Cs2VI5Br (I4mm)

This crystal was derived from Cs2VBr6 (Fm-3m; itself a constructed crystal) by replacing 83.3% of the Br by I in an ordered pattern.

We optimised the atoms and lattice with plane-wave PBEsol in GPAW, keeping the symmetry. For comparison we relaxed it with the machine-learned potential PET-OMat-S and r2SCAN (VASP).

Computing times, on virtual CPUs of a shared Intel Xeon server
Method | k-points | One run
PBEsol (GPAW) | 5×5×5 | 4 min on 4 CPUs
r2SCAN (VASP) | 5×5×5 | not given
HSE06 (VASP) | 3×3×3 | not given
PET-OMat-S | n/a | under 1 s on 1 CPU
PBEsol+DMFT (w2dynamics) | 6×6×6 | not given
One run is the wall time to compute the 9-atom cell from scratch, at fixed geometry with those k-points, plus any analysis of its bands, orbitals and charges, which differs between methods. DMFT's k-points and times are for primitive cells, which can have fewer atoms, and one run covers its bands and all the iterations of its loop.

Spin-orbit coupling is left out of the properties listed below, though the crystal holds I. The formation energy's elemental references include the Br2 molecule and the I2 molecule. Bulk Cs2VI5Br was computed with parallel spins. At its relaxed geometry under PBEsol, one antiparallel start ends about 35 meV per magnetic atom higher, and no other order was tried.

The crystal is tetragonal (I4mm). Its primitive cell in extended XYZ format, in Å:
9
Lattice="0 5.5946 5.5623 5.5623 0 5.5623 5.5623 5.5946 0" pbc="T T T"
V 5.562 0.072 5.562
I 2.711 5.607 5.562
I 8.413 5.607 5.562
I 5.562 8.53 5.562
I 5.562 5.607 2.711
I 5.562 5.607 8.413
Br 5.562 2.525 5.562
Cs 2.781 2.804 2.781
Cs 8.343 8.399 8.343

Property | PBEsol | PET-OMat-S | r2SCAN
Band gap (eV) | 0.00 | n/a | 0.16
Formation energy (eV/atom) | −1.194 | −1.118 | −1.335
Spin moment per atom (μB) | 0.11 | n/a | 0.11
Volume per atom (Å³) | 38.46 | 43.99 | 42.08
Bulk modulus (GPa) | n/a | 7 | n/a

It has no band gap in PBEsol, and the states at the Fermi level are mainly V d and I p. Dynamical mean-field theory (PBEsol+DMFT in w2dynamics; U = 5.8 eV and J = 0.64 eV on V d; a static U of 3 eV on Br p and 3 eV on I p) describes the paramagnet at 600 K. Such results depend on U and J, and some true Mott insulators stay metals. The paramagnet is a metal whose quasiparticles are damped, so its mass enhancement is rough. It has a mass enhancement of 2.7 and unscreened d moments of up to 1.2 μB.

At 0 K, PET-OMat-S finds no imaginary vibration in a supercell of 72 atoms. Its PBEsol energy of mixing from Cs2VBr6 and Cs2VI6 in the Fm-3m structure is +3 meV/atom.